Relaxed structures from a DFT study of O on As's site at the As core of the 90° Shockley partial in GaAs (F-43m)

They can include metastable forms and reference structures, such as a clean host or a free molecule. Learned potentials proposed many of the starting structures, and made any amorphous part.

The defect in the dipole's cell (As287Ga288O, net moment 1 μB), relaxed in r2SCAN:
576
Lattice="19.6274 -19.6999 0.0151 21.968 19.6999 -0.0305 0 0 16.0337" pbc="T T T"
Ga 22.723 -15.995 0.009
As 22.625 -13.537 0.008
Ga 18.004 -12.71 0.008
Ga 24.907 -12.676 0.005
As 10.982 -10.259 0.016
As 17.975 -10.249 0.007
As 24.881 -10.233 0.007
Ga 20.296 -9.432 0.007
Ga 27.184 -9.431 0.003
As 20.334 -6.972 0.009
As 27.211 -6.986 0.011
Ga 8.597 -6.118 0.015
Ga 15.706 -6.138 0.002
Ga 22.652 -6.147 0.011
As 29.583 -3.764 0.004
As 8.502 -3.66 0.017
As 15.835 -3.681 -0.002
Ga 3.807 -2.866 0.011
Ga 18.196 -2.867 0.005
As 18.529 -0.422 0.009
Ga 1.107 0.415 0.017
Ga 20.85 0.423 -0.002
As 35.443 2.817 -0.012
As 21.136 2.872 0.004
As 14.352 3.008 -0.004
Ga 30.59 3.592 0.049
Ga 23.468 3.706 0.004
Ga 16.635 3.753 0.007
As 30.604 6.084 0.01
As 16.707 6.187 0.012
As 23.58 6.161 0.003
Ga 32.939 6.949 -0.01
Ga 19 6.992 0.004
Ga 25.913 6.968 0.004
As 12.126 9.433 -0.005
As 19.022 9.438 0.008
As 25.948 9.431 -0.001
Ga 14.437 10.185 0.028
Ga 21.319 10.265 -0.003
Ga 28.275 10.255 0.006
As 21.28 12.72 -0.01
As 28.248 12.721 -0.009
Ga 16.698 13.462 -0.008
Ga 23.583 13.543 -0.014
As 23.468 15.999 -0.027
Ga 29.523 -6.211 0.069
As 3.448 -0.415 0.074
Ga 7.907 0.4 0.058
As 14.427 12.615 0.074
Ga 31.89 -3.053 0.209
Ga 13.877 0.626 0.275
As 32.44 -0.658 0.635
Ga 11.635 0.615 1.307
As 34.714 -0.628 1.725
Ga 12.18 -6.05 1.942
As 12.242 -3.567 1.853
As 10.964 2.938 1.898
As 16.98 -16.819 2.003
Ga 19.285 -15.986 2.011
As 19.171 -13.533 2.01
As 26.045 -13.504 1.993
Ga 14.474 -12.744 2.011
Ga 21.477 -12.714 2.01
As 14.471 -10.261 2.006
As 21.443 -10.258 2.01
As 28.305 -10.256 2.001
Ga 30.613 -9.506 2.023
Ga 9.819 -9.394 2.025
Ga 16.806 -9.431 2.013
Ga 23.744 -9.429 2.013
As 16.847 -6.962 2.019
As 23.779 -6.976 2.013
As 9.831 -6.901 2.014
Ga 26.084 -6.166 2.01
Ga 19.185 -6.149 2.013
As 5.02 -3.671 2.025
As 19.333 -3.69 2.01
As 26.194 -3.711 2.002
Ga 35.122 -3.04 1.995
Ga 21.68 -2.857 1.987
Ga 28.495 -2.907 2.006
Ga 14.686 -2.804 1.982
As 28.823 -0.462 1.977
As 21.981 -0.409 1.991
Ga 17.491 0.413 2.035
Ga 24.342 0.418 1.957
Ga 39.273 0.428 1.961
As 4.237 2.871 1.998
As 17.71 2.87 2.01
As 24.641 2.865 1.989
Ga 27.02 3.642 1.995
Ga 34.155 3.572 1.992
Ga 20.013 3.7 2.011
Ga 6.49 3.754 1.962
Ga 13.205 3.83 1.973
As 27.094 6.118 1.993
As 34.106 6.073 1.986
As 20.124 6.155 2.009
As 13.263 6.251 2.008
Ga 29.441 6.927 2.027
Ga 8.701 7.013 1.953
Ga 15.572 6.981 2.019
Ga 22.433 6.987 2.006
As 15.582 9.414 2.036
As 22.47 9.445 2.004
As 29.467 9.419 2.006
Ga 17.869 10.24 2.012
Ga 24.787 10.268 2.001
As 17.834 12.687 2.011
As 24.76 12.73 1.995
Ga 20.117 13.524 1.997
Ga 27.079 13.566 1.999
As 19.993 15.976 1.973
Ga 22.275 16.814 1.974
As 21.958 19.272 1.978
As 30.61 -7.082 2.056
Ga 32.907 -6.338 2.11
Ga 7.342 -2.792 2.063
As 15.201 -0.391 2.064
Ga 4.646 0.422 2.064
As 31.717 2.776 2.099
As 32.895 -3.924 2.205
As 7.03 -0.337 2.203
Ga 31.117 0.389 2.372
As 11.749 -0.357 3.635
Ga 11.191 -2.749 3.913
As 38.083 -0.433 3.904
Ga 35.7 0.407 3.862
Ga 9.854 3.806 3.929
As 9.844 6.237 3.949
As 20.438 -16.825 4.014
Ga 22.731 -15.994 4.02
As 15.677 -13.546 4.01
As 22.62 -13.543 4.015
Ga 18 -12.719 4.013
Ga 24.91 -12.718 4.011
As 10.985 -10.265 4.022
As 17.974 -10.259 4.013
As 24.869 -10.269 4.013
Ga 27.163 -9.466 4.008
Ga 13.308 -9.388 4.002
Ga 20.293 -9.44 4.013
As 20.333 -6.982 4.013
As 27.166 -7.031 4.017
As 13.328 -6.898 3.982
Ga 29.465 -6.285 4.044
Ga 15.686 -6.107 4.021
Ga 22.645 -6.15 4.011
Ga 8.674 -6.004 4.024
As 29.499 -3.871 4.001
As 36.237 -3.771 4.032
As 22.773 -3.696 4.003
As 15.789 -3.64 4.029
As 8.698 -3.495 4.029
Ga 3.775 -2.88 4.018
Ga 25.083 -2.86 3.998
Ga 18.177 -2.849 4.013
As 3.44 -0.423 4.016
As 25.383 -0.417 3.99
Ga 1.123 0.419 3.991
Ga 20.86 0.418 4.021
Ga 27.716 0.373 4.003
As 28.155 2.818 4.027
As 14.275 2.884 3.966
As 21.152 2.869 4.005
As 35.412 2.85 3.983
As 7.571 3.001 3.991
Ga 16.574 3.684 4.009
Ga 23.487 3.697 3.997
Ga 37.749 3.694 3.971
As 16.677 6.138 4.022
As 23.596 6.16 4
Ga 32.942 6.94 4
Ga 12.134 7.022 4.016
Ga 18.976 6.963 4.013
Ga 25.93 6.976 3.996
As 12.128 9.448 4.03
As 19.006 9.416 4.015
As 25.972 9.448 3.997
Ga 14.441 10.189 4.05
Ga 21.305 10.25 4.008
Ga 28.304 10.291 4.004
As 21.269 12.707 4.003
As 28.308 12.778 3.995
Ga 16.689 13.481 4.023
Ga 23.571 13.531 3.997
As 23.442 15.985 3.987
Ga 18.849 16.815 3.978
As 18.515 -0.405 4.076
Ga 14.044 0.406 4.051
Ga 30.571 3.596 4.107
As 30.601 6.086 4.059
As 14.427 12.614 4.089
Ga 31.747 -3.035 4.174
Ga 8.068 0.611 4.29
As 31.343 -0.667 4.561
Ga 10.306 0.604 5.331
Ga 28.422 -2.891 5.94
As 28.928 -0.524 5.909
As 34.835 -0.48 5.932
Ga 39.248 0.415 5.925
As 10.937 2.93 5.911
As 16.958 -16.827 6.011
Ga 19.271 -15.998 6.017
As 19.162 -13.541 6.02
As 26.044 -13.5 6.029
Ga 14.508 -12.706 6.014
Ga 21.471 -12.722 6.021
As 21.435 -10.265 6.021
As 28.31 -10.253 6.01
As 14.487 -10.237 6.004
Ga 30.608 -9.468 6.048
Ga 9.819 -9.397 6.025
Ga 16.819 -9.424 6.016
Ga 23.735 -9.437 6.014
As 16.859 -6.964 6.012
As 23.761 -6.986 6.019
As 9.83 -6.905 6.026
Ga 19.194 -6.153 6.017
Ga 26.061 -6.179 6.012
Ga 12.177 -6.053 6.006
As 4.997 -3.702 6.011
As 19.324 -3.698 6.013
As 26.151 -3.734 6.01
As 12.231 -3.565 6.004
Ga 21.658 -2.861 6.007
Ga 35.082 -2.944 6.023
Ga 7.304 -2.812 6.012
As 21.97 -0.416 6.017
Ga 24.284 0.435 5.991
As 4.234 2.878 6.012
As 17.691 2.863 6.016
As 24.618 2.879 6.011
Ga 13.223 3.731 5.984
Ga 20.009 3.684 6.007
Ga 26.979 3.695 6.001
Ga 34.224 3.677 6.026
Ga 6.497 3.759 6.02
As 20.122 6.144 6.012
As 34.155 6.143 6.004
As 13.246 6.186 6.016
As 27.077 6.155 6.012
Ga 8.707 7.008 5.969
Ga 15.551 6.958 6.028
Ga 22.435 6.972 6.005
Ga 29.425 6.959 6.038
As 22.47 9.431 6.007
As 29.46 9.439 6.017
Ga 17.864 10.224 6.022
Ga 24.786 10.25 6.002
As 17.834 12.671 6.02
As 24.753 12.711 5.997
Ga 20.113 13.53 6.006
Ga 27.069 13.542 5.993
As 19.984 15.987 6.001
Ga 22.273 16.823 5.994
As 21.973 19.284 5.964
As 30.603 -7.039 6.063
Ga 32.903 -6.287 6.099
Ga 14.645 -2.779 6.055
As 6.749 -0.401 6.095
Ga 4.469 0.414 6.052
Ga 17.315 0.419 6.074
As 31.902 2.798 6.122
As 15.571 9.399 6.052
As 32.87 -3.86 6.153
As 14.923 -0.327 6.199
Ga 32.582 0.414 6.331
As 10.197 -0.386 7.638
Ga 27.738 0.412 7.848
Ga 10.816 -2.774 7.912
Ga 35.949 0.389 7.894
Ga 9.871 3.782 7.931
As 20.433 -16.824 8.023
Ga 22.724 -15.994 8.025
As 15.682 -13.532 8.023
As 22.626 -13.536 8.025
Ga 18.005 -12.709 8.027
Ga 24.907 -12.674 8.019
As 10.98 -10.261 8.033
As 17.974 -10.249 8.026
As 24.879 -10.23 8.021
Ga 13.313 -9.42 8.012
Ga 20.295 -9.433 8.027
Ga 27.181 -9.433 8.01
As 20.329 -6.975 8.03
As 27.199 -6.985 8.015
As 13.355 -6.945 7.989
Ga 22.647 -6.153 8.027
Ga 8.598 -6.118 8.031
Ga 15.704 -6.14 8.018
As 36.178 -3.789 8.044
As 8.504 -3.66 8.031
As 15.832 -3.683 8.014
As 22.761 -3.695 8.03
As 29.576 -3.747 7.967
Ga 3.809 -2.866 8.028
Ga 18.192 -2.869 8.02
Ga 25.067 -2.844 7.991
As 18.521 -0.425 8.02
As 25.382 -0.407 7.995
As 38.238 -0.438 7.973
Ga 1.109 0.416 8.034
Ga 20.837 0.422 8.003
As 28.15 2.844 8.001
As 35.446 2.822 8.011
As 7.63 2.886 8.001
As 21.136 2.869 8.017
As 14.355 3.006 8.014
Ga 16.639 3.749 8.022
Ga 23.467 3.704 8.012
Ga 37.756 3.71 7.999
As 30.598 6.076 8.037
As 9.838 6.22 7.971
As 16.71 6.183 8.029
As 23.581 6.159 8.017
Ga 32.933 6.946 8.007
Ga 12.125 7.023 8.019
Ga 19.004 6.988 8.019
Ga 25.912 6.97 8.02
As 19.025 9.435 8.023
As 25.949 9.431 8.015
Ga 21.322 10.262 8.012
Ga 28.276 10.254 8.022
As 21.282 12.717 8.007
As 28.249 12.72 8.007
Ga 16.684 13.472 8.019
Ga 23.585 13.541 8.003
As 23.471 15.997 7.993
Ga 18.816 16.795 8.014
Ga 29.496 -6.202 8.061
As 3.45 -0.414 8.093
Ga 7.907 0.402 8.075
Ga 30.569 3.578 8.08
As 12.11 9.469 8.052
Ga 14.425 10.206 8.055
As 14.404 12.642 8.09
Ga 31.874 -3.002 8.203
Ga 13.882 0.623 8.289
As 32.411 -0.619 8.651
Ga 11.638 0.613 9.322
Ga 28.315 -2.755 9.711
As 34.687 -0.609 9.742
As 12.241 -3.569 9.869
As 10.967 2.937 9.915
As 16.988 -16.815 10.022
Ga 19.292 -15.981 10.029
As 19.176 -13.529 10.028
As 26.051 -13.491 10.009
Ga 14.47 -12.748 10.028
Ga 21.483 -12.709 10.029
As 14.466 -10.265 10.024
As 21.45 -10.254 10.029
As 28.307 -10.231 10.017
Ga 9.817 -9.396 10.042
Ga 16.802 -9.434 10.031
Ga 23.752 -9.425 10.032
As 16.84 -6.966 10.037
As 23.782 -6.972 10.034
As 9.83 -6.902 10.031
Ga 19.177 -6.154 10.033
Ga 26.094 -6.188 10.027
Ga 12.179 -6.052 9.959
As 5.025 -3.671 10.04
As 19.304 -3.694 10.041
As 26.154 -3.725 10.036
Ga 21.638 -2.856 10.031
Ga 14.684 -2.808 9.998
As 21.911 -0.407 10.029
As 28.737 -0.395 9.951
Ga 24.24 0.437 9.988
Ga 39.289 0.433 9.986
As 4.242 2.878 10.014
As 17.712 2.866 10.026
As 24.616 2.874 10.018
Ga 34.154 3.566 10.012
Ga 20.014 3.696 10.026
Ga 26.993 3.665 10.024
Ga 6.495 3.764 9.979
Ga 13.207 3.828 9.99
As 27.082 6.134 10.025
As 34.098 6.067 10.004
As 13.267 6.25 10.026
As 20.127 6.151 10.024
Ga 29.435 6.929 10.046
Ga 8.707 7.029 9.972
Ga 15.575 6.983 10.033
Ga 22.435 6.985 10.022
As 15.583 9.418 10.048
As 22.473 9.443 10.019
As 29.464 9.42 10.025
Ga 17.873 10.237 10.028
Ga 24.789 10.268 10.017
As 17.834 12.683 10.025
As 24.763 12.73 10.01
Ga 20.119 13.52 10.014
Ga 27.082 13.567 10.014
As 20.002 15.973 9.999
Ga 22.283 16.816 9.995
As 21.969 19.275 10.002
Ga 30.587 -9.415 10.076
As 30.561 -6.947 10.123
Ga 32.887 -6.301 10.124
Ga 35.015 -3.023 10.067
Ga 7.346 -2.791 10.079
As 15.202 -0.397 10.081
Ga 4.651 0.427 10.081
Ga 17.492 0.409 10.053
As 31.702 2.746 10.139
As 7.033 -0.336 10.22
As 32.724 -3.883 10.282
Ga 31.038 0.361 10.406
As 11.75 -0.359 11.651
Ga 11.191 -2.75 11.93
As 38.081 -0.429 11.918
Ga 35.701 0.416 11.868
Ga 9.856 3.808 11.944
As 20.451 -16.814 12.031
Ga 22.743 -15.979 12.037
As 15.678 -13.544 12.027
As 22.639 -13.522 12.032
Ga 18.002 -12.717 12.03
Ga 24.932 -12.684 12.028
As 10.981 -10.27 12.039
As 17.974 -10.258 12.03
As 24.91 -10.223 12.032
Ga 13.304 -9.392 12.02
Ga 20.294 -9.44 12.031
Ga 27.216 -9.398 12.027
As 20.332 -6.982 12.031
As 13.324 -6.902 12
As 27.243 -6.926 12.046
Ga 22.644 -6.153 12.033
Ga 15.68 -6.11 12.04
Ga 8.675 -6.004 12.041
As 36.221 -3.776 12.036
As 22.77 -3.698 12.028
As 8.7 -3.495 12.046
Ga 3.785 -2.878 12.033
Ga 18.159 -2.85 12.043
Ga 25.077 -2.857 12.041
As 3.448 -0.421 12.033
As 25.313 -0.413 12.004
Ga 1.135 0.428 12.01
Ga 27.614 0.386 11.951
As 28.139 2.808 12.049
As 14.279 2.876 11.978
As 21.142 2.873 12.031
As 35.42 2.855 11.998
As 7.573 3.004 12.007
Ga 16.576 3.68 12.024
Ga 23.473 3.708 12.024
Ga 37.759 3.699 11.987
As 16.681 6.134 12.033
As 9.846 6.242 11.965
As 23.591 6.167 12.024
Ga 32.937 6.934 12.019
Ga 12.132 7.031 12.025
Ga 18.98 6.958 12.027
Ga 25.923 6.987 12.023
As 19.013 9.411 12.027
As 12.127 9.464 12.037
As 25.97 9.456 12.019
Ga 21.31 10.247 12.023
Ga 28.303 10.295 12.021
As 21.275 12.703 12.016
As 28.308 12.781 12.012
Ga 16.687 13.473 12.033
Ga 23.576 13.53 12.012
As 23.456 15.985 12
Ga 18.839 16.819 11.985
As 15.777 -3.643 12.051
As 18.497 -0.406 12.108
Ga 14.047 0.4 12.068
Ga 20.833 0.425 12.065
Ga 30.563 3.59 12.132
As 30.593 6.08 12.078
Ga 14.443 10.197 12.058
As 14.419 12.624 12.093
Ga 29.519 -6.009 12.161
Ga 31.423 -3.216 12.305
Ga 8.07 0.613 12.306
O 29.661 -4.045 12.442
As 31.101 -0.75 12.708
Ga 10.307 0.604 13.347
As 28.844 -0.74 13.736
Ga 28.599 -3.198 13.862
As 34.791 -0.488 13.907
Ga 39.25 0.419 13.938
As 10.937 2.929 13.926
As 16.963 -16.825 14.025
Ga 19.276 -15.996 14.033
As 19.165 -13.54 14.036
As 26.047 -13.493 14.045
Ga 14.503 -12.713 14.031
Ga 21.474 -12.721 14.037
As 21.438 -10.266 14.036
As 14.484 -10.242 14.02
As 28.313 -10.242 14.03
Ga 30.605 -9.458 14.047
Ga 9.818 -9.398 14.043
Ga 16.816 -9.426 14.032
Ga 23.74 -9.444 14.032
As 16.857 -6.965 14.029
As 23.754 -6.997 14.038
As 9.828 -6.905 14.043
Ga 19.191 -6.152 14.035
Ga 26.052 -6.216 14.04
Ga 12.175 -6.054 14.024
As 26.233 -3.786 13.973
As 5 -3.701 14.029
As 19.325 -3.697 14.032
As 12.227 -3.566 14.023
Ga 21.662 -2.862 14.036
Ga 35.05 -2.947 14
Ga 7.306 -2.811 14.03
As 21.975 -0.415 14.046
Ga 24.29 0.442 14.036
As 4.237 2.882 14.029
As 17.688 2.864 14.037
As 24.612 2.883 14.033
Ga 13.226 3.723 13.991
Ga 20.004 3.689 14.032
Ga 26.973 3.687 14.025
Ga 34.221 3.66 14.038
Ga 6.5 3.763 14.036
As 20.119 6.148 14.033
As 27.077 6.15 14.031
As 34.148 6.13 14.02
As 13.251 6.175 14.014
Ga 8.709 7.014 13.984
Ga 15.554 6.954 14.036
Ga 22.431 6.977 14.028
As 22.469 9.434 14.027
As 29.458 9.442 14.033
Ga 17.871 10.218 14.031
Ga 24.785 10.255 14.023
As 17.841 12.664 14.025
As 24.753 12.714 14.016
Ga 20.118 13.528 14.015
Ga 27.069 13.544 14.011
As 19.999 15.986 13.994
Ga 22.283 16.827 13.999
As 21.976 19.288 13.975
As 30.615 -7.017 14.088
Ga 32.924 -6.309 14.131
Ga 14.638 -2.779 14.078
As 6.751 -0.4 14.111
Ga 4.473 0.417 14.07
Ga 17.307 0.421 14.103
As 31.897 2.76 14.125
Ga 29.421 6.963 14.056
As 15.578 9.394 14.055
As 32.835 -3.884 14.163
As 14.917 -0.327 14.222
Ga 32.536 0.356 14.387
As 10.197 -0.385 15.655
Ga 10.814 -2.774 15.93
Ga 27.897 0.361 15.933
Ga 35.92 0.378 15.888
Ga 9.87 3.778 15.945
As 20.432 -16.825 16.04
As 15.681 -13.535 16.039
Ga 13.315 -9.418 16.029
As 13.357 -6.944 16.006
As 36.211 -3.799 15.994
As 22.825 -3.69 16.015
Ga 25.17 -2.871 15.998
As 25.505 -0.427 15.962
As 38.221 -0.438 15.971
As 28.191 2.814 15.984
As 7.628 2.883 16.017
Ga 37.754 3.706 16.011
As 9.838 6.215 15.983
Ga 12.132 6.998 16.014
Ga 18.836 16.797 15.996
